Relaxed structures: Fd-3m LaPt2(110) on R-3m KHoS2(10-14)

3 cells of LaPt2(110) on 4 of KHoS2(10-14), with [001] along [1-210]; the film is strained by +4.1% and +2.5% in the plane and −2.5% along its normal. The learned potential PET-MAD placed the film on the substrate, for up to three pairs of terminations. DFT then relaxed up to 6 Å on each side of the interface, with the rest of the substrate held and the rest of the film rigid, and the same atoms of each slab alone.

The interface (28 Ho, 28 K, 30 La, 60 Pt and 56 S atoms), relaxed in r2SCAN+rVV10:
202
Lattice="7.9991 0 0 0 17.2291 0 0 0 46.08" pbc="T T F"
K 0.006 6.004 7.11
K 4.005 6.004 7.11
S 2.002 8.479 7.106
S 6.002 8.479 7.106
K 0.006 14.619 7.11
K 4.005 14.619 7.11
S 2.002 17.094 7.106
S 6.002 17.094 7.106
Ho 0 1.606 7.493
Ho 4 1.606 7.493
S 2.002 3.525 7.46
S 6.001 3.525 7.46
Ho 0 10.221 7.493
Ho 4 10.221 7.493
S 2.002 12.139 7.46
S 6.001 12.139 7.46
S 0.001 1.724 10.141
S 4 1.724 10.141
S 0.001 10.339 10.141
S 4 10.339 10.141
Ho 1.999 3.644 10.21
Ho 5.999 3.644 10.21
K 2.002 7.886 10.213
K 6.001 7.886 10.213
Ho 1.999 12.259 10.21
Ho 5.999 12.259 10.21
K 2.002 16.501 10.213
K 6.001 16.501 10.213
S 0 5.494 10.389
S 3.999 5.494 10.389
S 0 14.109 10.389
S 3.999 14.109 10.389
S 2 3.63 12.99
S 5.999 3.63 12.99
S 2 12.245 12.99
S 5.999 12.245 12.99
K 0 1.187 13.173
K 4 1.187 13.173
Ho 0 5.494 13.173
Ho 4 5.494 13.173
K 0 9.801 13.173
K 4 9.801 13.173
Ho 0 14.109 13.173
Ho 4 14.109 13.173
S 2 7.358 13.357
S 5.999 7.358 13.357
S 2 15.973 13.357
S 5.999 15.973 13.357
S 0 5.487 15.913
S 4 5.487 15.913
S 0 14.101 15.913
S 4 14.101 15.913
K 2 3.044 16.097
K 5.999 3.044 16.097
Ho 2 7.351 16.097
Ho 5.999 7.351 16.097
K 2 11.658 16.097
K 5.999 11.658 16.097
Ho 2 15.966 16.097
Ho 5.999 15.966 16.097
S 0 0.601 16.281
S 4 0.601 16.281
S 0 9.215 16.281
S 4 9.215 16.281
S 2 7.344 18.837
S 5.999 7.344 18.837
S 2 15.958 18.837
S 5.999 15.958 18.837
Ho 0 0.593 19.021
Ho 4 0.593 19.021
K 0 4.901 19.021
K 4 4.901 19.021
Ho 0 9.208 19.021
Ho 4 9.208 19.021
K 0 13.515 19.021
K 4 13.515 19.021
S 2 2.458 19.205
S 5.999 2.458 19.205
S 2 11.072 19.205
S 5.999 11.072 19.205
S 3.984 0.588 21.722
S 4.016 9.202 21.722
S 7.988 0.574 21.776
S 0.012 9.189 21.777
Ho 1.957 2.44 21.936
Ho 6.003 2.456 21.937
K 1.967 6.736 21.891
Ho 1.998 11.071 21.938
Ho 6.043 11.055 21.936
K 6.034 15.351 21.891
K 6.028 6.751 22.016
K 1.973 15.366 22.016
S 3.975 4.305 22.082
S 4.026 12.919 22.083
S 7.982 4.29 22.249
S 0.018 12.905 22.25
S 5.962 2.452 24.636
K 3.96 8.6 24.644
S 2.04 11.066 24.637
K 4.041 17.214 24.645
S 1.981 2.361 24.718
S 6.021 10.976 24.719
Ho 3.934 4.301 24.758
Ho 4.068 12.915 24.759
S 1.968 6.16 24.87
S 6.034 14.775 24.87
K 7.917 0.026 25.064
Ho 7.988 4.287 25.107
K 0.085 8.641 25.065
Ho 0.014 12.902 25.107
S 5.92 6.11 25.237
S 2.082 14.725 25.239
Pt 5.688 2.305 26.995
Pt 2.316 10.92 26.996
Pt 2.097 5.219 27.058
Pt 5.842 7.64 27.117
Pt 5.906 13.834 27.057
Pt 2.159 16.257 27.118
La 2.57 2.192 27.618
La 5.433 10.806 27.619
La 5.063 4.988 28.162
La 3.015 8.012 28.202
La 2.941 13.604 28.162
La 4.989 16.628 28.202
Pt 7.971 3.703 28.286
Pt 0.032 12.318 28.286
Pt 7.902 0.808 28.456
Pt 0.104 9.423 28.457
Pt 0.044 6.582 28.571
Pt 7.959 15.196 28.572
Pt 5.872 2.293 29.591
Pt 2.098 4.976 29.619
Pt 5.94 8.169 29.633
Pt 2.132 10.909 29.592
Pt 5.905 13.589 29.618
Pt 2.064 16.783 29.635
La 1.028 2.259 30.873
Pt 4.008 6.575 30.913
La 6.975 10.873 30.872
Pt 3.997 15.19 30.912
Pt 4.032 0.836 31.008
Pt 4.027 3.702 31.028
La 7.036 5.161 30.968
La 1.025 8.018 31.004
Pt 3.973 9.45 31.005
Pt 3.978 12.317 31.031
La 0.968 13.773 30.968
La 6.98 16.632 31.004
Pt 6.003 2.276 32.286
Pt 2.004 5.142 32.289
Pt 6.003 8.018 32.286
Pt 2.004 10.885 32.289
Pt 6.003 13.761 32.286
Pt 2.004 16.628 32.289
Pt 0.006 0.84 33.632
La 3.042 2.277 33.634
Pt 0 3.714 33.634
La 4.963 5.146 33.635
Pt 0.006 6.583 33.632
La 3.042 8.02 33.634
Pt 0 9.457 33.634
La 4.963 10.889 33.635
Pt 0.006 12.326 33.632
La 3.042 13.763 33.634
Pt 0 15.2 33.634
La 4.963 16.632 33.635
Pt 5.971 2.272 34.992
Pt 2.037 5.146 34.991
Pt 5.971 8.016 34.992
Pt 2.037 10.889 34.991
Pt 5.971 13.759 34.992
Pt 2.037 16.632 34.991
La 7.029 5.151 36.149
La 7.029 10.894 36.149
La 7.029 16.637 36.149
La 0.976 2.279 36.151
La 0.976 8.022 36.151
La 0.976 13.765 36.151
Pt 4.004 0.839 36.335
Pt 3.998 3.709 36.335
Pt 4.004 6.582 36.335
Pt 3.998 9.452 36.335
Pt 4.004 12.325 36.335
Pt 3.998 15.195 36.335
Pt 5.748 2.278 37.912
Pt 2.251 5.149 37.909
Pt 5.748 8.021 37.912
Pt 2.251 10.892 37.909
Pt 5.748 13.764 37.912
Pt 2.251 16.635 37.909
Pt 0.003 0.844 38.513
Pt 7.998 3.716 38.513
Pt 0.003 6.587 38.513
Pt 7.998 9.459 38.513
Pt 0.003 12.33 38.513
Pt 7.998 15.202 38.513
La 2.836 2.289 38.941
La 5.159 5.164 38.937
La 2.836 8.032 38.941
La 5.159 10.908 38.937
La 2.836 13.775 38.941
La 5.159 16.651 38.937

The strained slab of Fd-3m LaPt2(110) alone (30 La and 60 Pt atoms), relaxed in r2SCAN+rVV10:
90
Lattice="7.9991 0 0 0 17.2291 0 0 0 25.6" pbc="T T F"
La 2.251 2.405 6.861
Pt 1.882 5.263 6.928
La 2.257 8.148 6.867
Pt 1.886 11.004 6.929
La 2.268 13.891 6.887
Pt 1.883 16.746 6.928
Pt 5.013 2.427 7.094
Pt 5.021 8.168 7.093
Pt 5.032 13.916 7.093
La 4.67 5.25 8.031
La 4.675 10.989 8.032
La 4.672 16.743 8.031
Pt 7.921 0.864 8.415
Pt 7.887 3.741 8.406
Pt 7.919 6.606 8.416
Pt 7.886 9.483 8.405
Pt 7.919 12.349 8.416
Pt 7.882 15.227 8.405
Pt 5.896 2.273 9.543
Pt 2.013 5.13 9.536
Pt 5.896 8.016 9.543
Pt 2.012 10.873 9.536
Pt 5.895 13.757 9.545
Pt 2.012 16.611 9.535
La 1.159 2.276 10.69
La 1.156 8.019 10.691
La 1.15 13.762 10.697
Pt 4.006 0.828 10.915
Pt 4.018 3.712 10.915
La 6.969 5.147 10.853
Pt 4.006 6.572 10.916
Pt 4.018 9.455 10.915
La 6.969 10.888 10.853
Pt 4.005 12.315 10.915
Pt 4.017 15.197 10.914
La 6.968 16.635 10.853
Pt 6.008 2.26 12.18
Pt 2.009 5.127 12.182
Pt 6.008 8.003 12.18
Pt 2.009 10.87 12.182
Pt 6.008 13.746 12.18
Pt 2.009 16.613 12.182
Pt 0.011 0.825 13.525
La 3.047 2.262 13.527
Pt 0.004 3.699 13.528
La 4.968 5.131 13.528
Pt 0.011 6.568 13.525
La 3.047 8.005 13.527
Pt 0.004 9.442 13.528
La 4.968 10.874 13.528
Pt 0.011 12.311 13.525
La 3.047 13.748 13.527
Pt 0.004 15.185 13.528
La 4.968 16.617 13.528
Pt 5.976 2.257 14.885
Pt 2.042 5.13 14.884
Pt 5.976 8 14.885
Pt 2.042 10.873 14.884
Pt 5.976 13.743 14.885
Pt 2.042 16.617 14.884
La 0.981 2.264 16.044
La 7.034 5.135 16.042
La 0.981 8.007 16.044
La 7.034 10.878 16.042
La 0.981 13.75 16.044
La 7.034 16.621 16.042
Pt 4.009 0.824 16.228
Pt 4.003 3.694 16.228
Pt 4.009 6.567 16.228
Pt 4.003 9.437 16.228
Pt 4.009 12.31 16.228
Pt 4.003 15.18 16.228
Pt 5.753 2.263 17.805
Pt 2.256 5.134 17.803
Pt 5.753 8.006 17.805
Pt 2.256 10.877 17.803
Pt 5.753 13.749 17.805
Pt 2.256 16.62 17.803
Pt 0.008 0.829 18.407
Pt 0.004 3.7 18.406
Pt 0.008 6.572 18.407
Pt 0.004 9.443 18.406
Pt 0.008 12.315 18.407
Pt 0.004 15.186 18.406
La 2.84 2.274 18.834
La 5.164 5.149 18.831
La 2.84 8.017 18.834
La 5.164 10.892 18.831
La 2.84 13.76 18.834
La 5.164 16.635 18.831

The interface (28 Ho, 28 K, 30 La, 60 Pt and 56 S atoms), relaxed in r2SCAN+rVV10:
202
Lattice="7.9991 0 0 0 17.2291 0 0 0 46.08" pbc="T T F"
K 0.006 6.004 6.599
K 4.005 6.004 6.599
S 2.002 8.479 6.595
S 6.002 8.479 6.595
K 0.006 14.619 6.599
K 4.005 14.619 6.599
S 2.002 17.094 6.595
S 6.002 17.094 6.595
S 2.002 3.525 6.949
S 6.001 3.525 6.949
S 2.002 12.139 6.949
S 6.001 12.139 6.949
Ho 0 1.606 6.982
Ho 4 1.606 6.982
Ho 0 10.221 6.982
Ho 4 10.221 6.982
S 0.001 1.724 9.63
S 4 1.724 9.63
S 0.001 10.339 9.63
S 4 10.339 9.63
Ho 1.999 3.644 9.699
Ho 5.999 3.644 9.699
K 2.002 7.886 9.702
K 6.001 7.886 9.702
Ho 1.999 12.259 9.699
Ho 5.999 12.259 9.699
K 2.002 16.501 9.702
K 6.001 16.501 9.702
S 0 5.494 9.878
S 3.999 5.494 9.878
S 0 14.109 9.878
S 3.999 14.109 9.878
S 2 3.63 12.479
S 5.999 3.63 12.479
S 2 12.245 12.479
S 5.999 12.245 12.479
K 0 1.187 12.662
K 4 1.187 12.662
Ho 0 5.494 12.662
Ho 4 5.494 12.662
K 0 9.801 12.662
K 4 9.801 12.662
Ho 0 14.109 12.662
Ho 4 14.109 12.662
S 2 7.358 12.846
S 5.999 7.358 12.846
S 2 15.973 12.846
S 5.999 15.973 12.846
S 0 5.487 15.402
S 4 5.487 15.402
S 0 14.101 15.402
S 4 14.101 15.402
K 2 3.044 15.586
K 5.999 3.044 15.586
Ho 2 7.351 15.586
Ho 5.999 7.351 15.586
K 2 11.658 15.586
K 5.999 11.658 15.586
Ho 2 15.966 15.586
Ho 5.999 15.966 15.586
S 0 0.601 15.77
S 4 0.601 15.77
S 0 9.215 15.77
S 4 9.215 15.77
S 2 7.344 18.326
S 5.999 7.344 18.326
S 2 15.958 18.326
S 5.999 15.958 18.326
Ho 0 0.593 18.51
Ho 4 0.593 18.51
K 0 4.901 18.51
K 4 4.901 18.51
Ho 0 9.208 18.51
Ho 4 9.208 18.51
K 0 13.515 18.51
K 4 13.515 18.51
S 2 2.458 18.694
S 5.999 2.458 18.694
S 2 11.072 18.694
S 5.999 11.072 18.694
S 0.012 0.599 21.229
S 7.993 9.199 21.191
S 3.987 0.576 21.269
S 3.991 9.183 21.286
K 5.954 15.375 21.349
Ho 2.053 2.442 21.441
Ho 5.954 2.453 21.409
Ho 5.97 11.049 21.42
K 2.037 6.734 21.505
K 5.954 6.736 21.466
Ho 2.02 11.067 21.457
S 7.983 12.93 21.477
K 2.052 15.361 21.498
S 0.013 4.297 21.569
S 4.003 12.885 21.732
S 3.974 4.303 21.779
K 0.082 8.574 24.035
S 5.944 2.41 24.061
Ho 7.967 13.02 24.107
Ho 7.985 4.222 24.187
S 6.072 10.997 24.205
S 1.899 11.098 24.219
K 0.045 17.219 24.171
S 2.01 2.42 24.343
S 5.966 14.845 24.288
K 3.964 8.681 24.55
S 6.07 6.086 24.627
Ho 4.038 12.881 24.583
S 1.987 14.676 24.72
Ho 3.993 4.287 24.82
S 1.891 6.114 24.805
K 3.954 17.185 24.768
Pt 6.475 2.376 26.353
Pt 6.36 13.808 26.414
Pt 6.383 7.635 26.46
La 6.845 10.773 27.125
La 1.41 2.218 27.38
La 1.334 7.65 27.462
La 1.395 13.742 27.491
La 6.968 5.017 27.6
Pt 4.173 12.26 27.643
La 7.028 16.549 27.621
Pt 4.201 3.623 27.704
Pt 4.226 0.766 27.915
Pt 4.203 6.505 27.948
Pt 4.176 9.386 27.861
Pt 4.241 15.148 27.938
Pt 2.079 4.959 28.747
Pt 2.099 10.861 28.739
Pt 2.02 16.587 28.7
Pt 6.339 2.219 28.929
Pt 6.33 13.48 28.95
Pt 6.336 8.108 28.973
Pt 0.238 6.495 30.19
Pt 0.214 15.096 30.203
Pt 0.212 0.742 30.26
La 3.247 2.135 30.301
Pt 0.238 3.61 30.282
La 3.215 7.998 30.331
Pt 0.314 9.376 30.269
La 5.314 10.784 30.265
Pt 0.279 12.219 30.298
La 3.29 13.638 30.296
La 5.161 5.096 30.378
La 5.223 16.508 30.396
Pt 2.257 5.067 31.537
Pt 2.314 10.818 31.531
Pt 2.258 16.52 31.523
Pt 6.227 2.186 31.592
Pt 6.271 7.907 31.612
Pt 6.25 13.673 31.606
Pt 4.247 0.751 32.933
La 1.211 2.183 32.934
Pt 4.254 3.62 32.931
La 7.289 5.057 32.933
Pt 4.247 6.494 32.933
La 1.211 7.926 32.934
Pt 4.254 9.363 32.931
La 7.289 10.8 32.933
Pt 4.247 12.237 32.933
La 1.211 13.669 32.934
Pt 4.254 15.106 32.931
La 7.289 16.543 32.933
Pt 6.251 2.184 34.275
Pt 2.252 5.05 34.278
Pt 6.251 7.927 34.275
Pt 2.252 10.793 34.278
Pt 6.251 13.67 34.275
Pt 2.252 16.536 34.278
La 3.246 2.189 35.503
La 5.253 5.06 35.499
La 3.246 7.932 35.503
La 5.253 10.803 35.499
La 3.246 13.675 35.503
La 5.253 16.546 35.499
Pt 0.263 0.743 35.618
Pt 0.269 3.623 35.619
Pt 0.263 6.486 35.618
Pt 0.269 9.366 35.619
Pt 0.263 12.229 35.618
Pt 0.269 15.109 35.619
Pt 6.317 2.183 36.915
Pt 6.317 7.926 36.915
Pt 6.317 13.669 36.915
Pt 2 5.061 37.197
Pt 2 10.803 37.197
Pt 2 16.547 37.197
Pt 4.226 0.731 37.891
Pt 4.235 3.651 37.891
Pt 4.226 6.474 37.891
Pt 4.235 9.394 37.891
Pt 4.226 12.217 37.891
Pt 4.235 15.137 37.891
La 1.469 2.201 38.405
La 1.469 7.944 38.405
La 1.469 13.687 38.405
La 7.035 5.074 38.51
La 7.035 10.817 38.51
La 7.035 16.561 38.51
Pt 6.865 2.21 39.457
Pt 6.865 7.953 39.457
Pt 6.865 13.696 39.457

The strained slab of Fd-3m LaPt2(110) alone (30 La and 60 Pt atoms), relaxed in r2SCAN+rVV10:
90
Lattice="7.9991 0 0 0 17.2291 0 0 0 26.88" pbc="T T F"
Pt 6.887 2.179 6.917
Pt 6.885 7.921 6.917
Pt 6.886 13.665 6.917
La 1.405 2.171 8.01
La 7.053 5.04 7.952
La 1.403 7.913 8.01
La 7.053 10.783 7.951
La 1.405 13.655 8.009
La 7.056 16.527 7.953
Pt 4.19 0.694 8.471
Pt 4.199 3.629 8.471
Pt 4.191 6.438 8.47
Pt 4.198 9.372 8.47
Pt 4.19 12.18 8.47
Pt 4.199 15.115 8.471
Pt 1.966 5.03 9.162
Pt 1.966 10.773 9.162
Pt 1.966 16.515 9.162
Pt 6.26 2.156 9.465
Pt 6.26 7.9 9.465
Pt 6.26 13.642 9.465
Pt 0.22 0.717 10.74
Pt 0.219 3.596 10.74
Pt 0.219 6.46 10.74
Pt 0.219 9.339 10.741
Pt 0.219 12.203 10.74
Pt 0.218 15.082 10.741
La 5.228 5.03 10.843
La 5.229 10.774 10.843
La 5.229 16.516 10.843
La 3.225 2.157 10.852
La 3.225 7.901 10.852
La 3.225 13.644 10.852
Pt 2.248 5.028 12.027
Pt 2.248 10.771 12.027
Pt 2.248 16.514 12.027
Pt 6.253 2.155 12.107
Pt 6.253 7.898 12.107
Pt 6.252 13.641 12.107
Pt 4.231 0.723 13.431
La 1.195 2.155 13.432
Pt 4.237 3.592 13.429
La 7.273 5.029 13.431
Pt 4.231 6.466 13.431
La 1.195 7.898 13.432
Pt 4.237 9.335 13.429
La 7.273 10.772 13.431
Pt 4.231 12.209 13.431
La 1.195 13.641 13.432
Pt 4.237 15.078 13.429
La 7.273 16.515 13.431
Pt 6.234 2.155 14.773
Pt 2.235 5.022 14.776
Pt 6.234 7.899 14.773
Pt 2.235 10.765 14.776
Pt 6.234 13.642 14.773
Pt 2.235 16.508 14.776
La 3.23 2.16 16.001
La 5.236 5.031 15.997
La 3.23 7.903 16.001
La 5.236 10.774 15.997
La 3.23 13.646 16.001
La 5.236 16.517 15.997
Pt 0.246 0.715 16.116
Pt 0.252 3.595 16.117
Pt 0.246 6.458 16.116
Pt 0.252 9.338 16.117
Pt 0.246 12.201 16.116
Pt 0.252 15.081 16.117
Pt 6.301 2.155 17.413
Pt 6.301 7.898 17.413
Pt 6.301 13.641 17.413
Pt 1.983 5.032 17.695
Pt 1.983 10.775 17.695
Pt 1.983 16.518 17.695
Pt 4.21 0.702 18.389
Pt 4.218 3.622 18.389
Pt 4.21 6.445 18.389
Pt 4.218 9.365 18.389
Pt 4.21 12.188 18.389
Pt 4.218 15.108 18.389
La 1.452 2.173 18.903
La 1.452 7.916 18.903
La 1.452 13.659 18.903
La 7.018 5.046 19.008
La 7.018 10.789 19.008
La 7.018 16.532 19.008
Pt 6.848 2.182 19.955
Pt 6.848 7.925 19.955
Pt 6.848 13.668 19.955

The interface (28 Ho, 28 K, 30 La, 60 Pt and 56 S atoms), relaxed in r2SCAN+rVV10:
202
Lattice="7.9991 0 0 0 17.2291 0 0 0 46.08" pbc="T T F"
K 0.006 6.004 6.839
K 4.005 6.004 6.839
S 2.002 8.479 6.834
S 6.002 8.479 6.834
K 0.006 14.619 6.839
K 4.005 14.619 6.839
S 2.002 17.094 6.834
S 6.002 17.094 6.834
Ho 0 1.606 7.222
Ho 4 1.606 7.222
S 2.002 3.525 7.188
S 6.001 3.525 7.188
Ho 0 10.221 7.222
Ho 4 10.221 7.222
S 2.002 12.139 7.188
S 6.001 12.139 7.188
S 0.001 1.724 9.869
S 4 1.724 9.869
Ho 1.999 3.644 9.939
Ho 5.999 3.644 9.939
K 2.002 7.886 9.941
K 6.001 7.886 9.941
S 0.001 10.339 9.869
S 4 10.339 9.869
Ho 1.999 12.259 9.939
Ho 5.999 12.259 9.939
K 2.002 16.501 9.941
K 6.001 16.501 9.941
S 0 5.494 10.117
S 3.999 5.494 10.117
S 0 14.109 10.117
S 3.999 14.109 10.117
S 2 3.63 12.718
S 5.999 3.63 12.718
S 2 12.245 12.718
S 5.999 12.245 12.718
K 0 1.187 12.902
K 4 1.187 12.902
Ho 0 5.494 12.902
Ho 4 5.494 12.902
K 0 9.801 12.902
K 4 9.801 12.902
Ho 0 14.109 12.902
Ho 4 14.109 12.902
S 2 7.358 13.086
S 5.999 7.358 13.086
S 2 15.973 13.086
S 5.999 15.973 13.086
S 0 5.487 15.642
S 4 5.487 15.642
S 0 14.101 15.642
S 4 14.101 15.642
K 2 3.044 15.826
K 5.999 3.044 15.826
Ho 2 7.351 15.826
Ho 5.999 7.351 15.826
K 2 11.658 15.826
K 5.999 11.658 15.826
Ho 2 15.966 15.826
Ho 5.999 15.966 15.826
S 0 0.601 16.01
S 4 0.601 16.01
S 0 9.215 16.01
S 4 9.215 16.01
S 2 7.344 18.566
S 5.999 7.344 18.566
S 2 15.958 18.566
S 5.999 15.958 18.566
Ho 0 0.593 18.75
Ho 4 0.593 18.75
K 0 4.901 18.75
K 4 4.901 18.75
Ho 0 9.208 18.75
Ho 4 9.208 18.75
K 0 13.515 18.75
K 4 13.515 18.75
S 2 2.458 18.933
S 5.999 2.458 18.933
S 2 11.072 18.933
S 5.999 11.072 18.933
S 3.97 0.563 21.511
S 7.982 0.62 21.46
S 0.014 9.206 21.497
S 4.004 9.218 21.547
Ho 5.876 2.472 21.643
S 7.985 4.323 21.65
K 5.978 15.387 21.637
Ho 2.046 2.456 21.652
K 5.908 6.732 21.689
K 2.04 6.76 21.732
Ho 2.024 11.073 21.744
Ho 6.003 11.07 21.678
S 0.028 12.944 21.775
K 2.014 15.395 21.761
S 3.931 4.315 21.872
S 4.018 12.909 22.024
Ho 7.879 4.275 24.169
S 5.918 2.527 24.333
K 7.836 0.236 24.398
S 6.16 11.064 24.442
Ho 7.975 13.055 24.412
S 1.929 2.482 24.523
K 7.848 8.446 24.459
S 1.919 11.163 24.645
S 6.104 14.904 24.711
K 4.115 8.768 24.756
Ho 4.25 12.939 24.842
K 4.028 17.207 24.8
S 6.045 6.04 24.861
S 1.792 6.105 24.95
S 1.893 14.811 25.008
Ho 3.995 4.353 25.272
La 7.925 10.449 27.301
La 7.828 15.779 27.297
La 1.968 1.757 27.432
La 7.872 4.892 27.437
La 2.253 7.417 27.518
Pt 4.913 11.811 27.512
La 2.174 13.217 27.528
Pt 5.029 3.004 27.619
Pt 5.03 6.126 27.638
Pt 4.978 14.615 27.614
Pt 5.125 0.216 27.769
Pt 5.149 9.007 27.769
Pt 2.893 4.534 28.407
Pt 7.193 13.099 28.407
Pt 7.24 1.744 28.483
Pt 7.269 7.506 28.499
Pt 2.899 10.314 28.527
Pt 2.895 16.122 28.539
Pt 1.014 0.249 30.006
Pt 1.057 3.158 29.993
Pt 1.085 6.02 29.999
Pt 1.062 8.918 30.022
Pt 1.032 11.744 29.999
Pt 1.008 14.637 29.967
La 4.004 1.673 30.104
La 5.941 4.527 30.067
La 6.059 10.316 30.132
La 4.159 13.232 30.09
La 6.068 16.123 30.124
La 4.125 7.445 30.161
Pt 7.062 1.735 31.301
Pt 3.047 4.58 31.289
Pt 7.077 7.427 31.299
Pt 3.031 10.358 31.312
Pt 7.029 13.195 31.271
Pt 3.004 16.029 31.312
Pt 5.044 0.276 32.657
La 2.008 1.708 32.658
Pt 5.051 3.145 32.655
La 0.087 4.582 32.657
Pt 5.044 6.019 32.657
La 2.008 7.452 32.658
Pt 5.051 8.888 32.655
La 0.087 10.325 32.657
Pt 5.044 11.762 32.657
La 2.008 13.195 32.658
Pt 5.051 14.632 32.655
La 0.087 16.068 32.657
Pt 7.048 1.709 33.999
Pt 3.049 4.575 34.001
Pt 7.048 7.452 33.999
Pt 3.049 10.319 34.001
Pt 7.048 13.195 33.999
Pt 3.049 16.061 34.001
Pt 1.048 0.275 35.33
Pt 1.049 3.146 35.332
Pt 1.048 6.018 35.33
Pt 1.049 8.889 35.332
Pt 1.048 11.761 35.33
Pt 1.049 14.632 35.332
La 4.005 1.714 35.359
La 6.078 4.586 35.36
La 4.005 7.457 35.359
La 6.078 10.329 35.36
La 4.005 13.2 35.359
La 6.078 16.072 35.36
Pt 7.088 1.707 36.624
Pt 3.007 4.577 36.628
Pt 7.088 7.45 36.624
Pt 3.007 10.32 36.628
Pt 7.088 13.193 36.624
Pt 3.007 16.063 36.628
Pt 5.037 0.287 37.822
Pt 5.05 3.155 37.824
Pt 5.037 6.03 37.822
Pt 5.05 8.898 37.824
Pt 5.037 11.773 37.822
Pt 5.05 14.642 37.824
La 2.218 1.746 38.542
La 2.218 7.489 38.542
La 2.218 13.232 38.542
La 7.842 4.617 38.551
La 7.842 10.36 38.551
La 7.842 16.103 38.551
Pt 7.329 1.748 39.175
Pt 2.728 4.62 39.176
Pt 7.329 7.491 39.175
Pt 2.728 10.363 39.176
Pt 7.329 13.234 39.175
Pt 2.728 16.106 39.176

The strained slab of Fd-3m LaPt2(110) alone (30 La and 60 Pt atoms), relaxed in r2SCAN+rVV10:
90
Lattice="7.9991 0 0 0 17.2291 0 0 0 25.6" pbc="T T F"
La 2.225 1.714 6.963
La 7.829 4.585 6.962
La 2.225 7.456 6.963
La 7.83 10.329 6.962
La 2.226 13.201 6.963
La 7.828 16.071 6.962
Pt 5.025 0.274 7.306
Pt 5.031 3.145 7.306
Pt 5.025 6.017 7.306
Pt 5.031 8.888 7.306
Pt 5.025 11.76 7.306
Pt 5.03 14.631 7.306
Pt 7.239 1.706 7.983
Pt 2.817 4.577 7.984
Pt 7.239 7.449 7.983
Pt 2.817 10.321 7.984
Pt 7.239 13.193 7.983
Pt 2.817 16.064 7.984
Pt 1.028 0.27 9.502
Pt 1.028 3.142 9.503
Pt 1.028 6.013 9.502
Pt 1.028 8.884 9.502
Pt 1.028 11.756 9.502
Pt 1.029 14.627 9.502
La 4.067 1.706 9.689
La 5.988 4.578 9.689
La 4.066 7.449 9.689
La 5.989 10.32 9.689
La 4.066 13.191 9.689
La 5.988 16.063 9.69
Pt 7.058 1.705 10.833
Pt 2.996 4.577 10.835
Pt 7.059 7.448 10.833
Pt 2.996 10.32 10.835
Pt 7.059 13.191 10.833
Pt 2.996 16.063 10.835
Pt 5.024 0.272 12.198
La 1.989 1.705 12.198
Pt 5.031 3.142 12.195
La 0.067 4.579 12.197
Pt 5.024 6.015 12.198
La 1.989 7.448 12.198
Pt 5.031 8.885 12.195
La 0.067 10.322 12.197
Pt 5.024 11.758 12.198
La 1.989 13.191 12.198
Pt 5.031 14.628 12.195
La 0.067 16.065 12.197
Pt 7.028 1.705 13.539
Pt 3.029 4.572 13.542
Pt 7.028 7.448 13.539
Pt 3.029 10.315 13.542
Pt 7.028 13.191 13.539
Pt 3.029 16.058 13.542
Pt 1.029 0.271 14.87
La 3.986 1.711 14.899
Pt 1.029 3.143 14.872
La 6.058 4.582 14.9
Pt 1.029 6.014 14.87
La 3.986 7.454 14.899
Pt 1.029 8.886 14.872
La 6.058 10.325 14.9
Pt 1.029 11.757 14.87
La 3.986 13.197 14.899
Pt 1.029 14.629 14.872
La 6.058 16.068 14.9
Pt 7.068 1.703 16.165
Pt 2.987 4.574 16.168
Pt 7.068 7.446 16.165
Pt 2.987 10.317 16.168
Pt 7.068 13.19 16.165
Pt 2.987 16.06 16.168
Pt 5.018 0.283 17.362
Pt 5.031 3.152 17.365
Pt 5.018 6.026 17.362
Pt 5.031 8.895 17.365
Pt 5.018 11.769 17.362
Pt 5.031 14.638 17.365
La 2.198 1.742 18.082
La 7.823 4.613 18.091
La 2.198 7.485 18.082
La 7.823 10.356 18.091
La 2.198 13.228 18.082
La 7.823 16.099 18.091
Pt 7.31 1.744 18.716
Pt 2.708 4.617 18.716
Pt 7.31 7.487 18.716
Pt 2.708 10.36 18.716
Pt 7.31 13.23 18.716
Pt 2.708 16.103 18.716
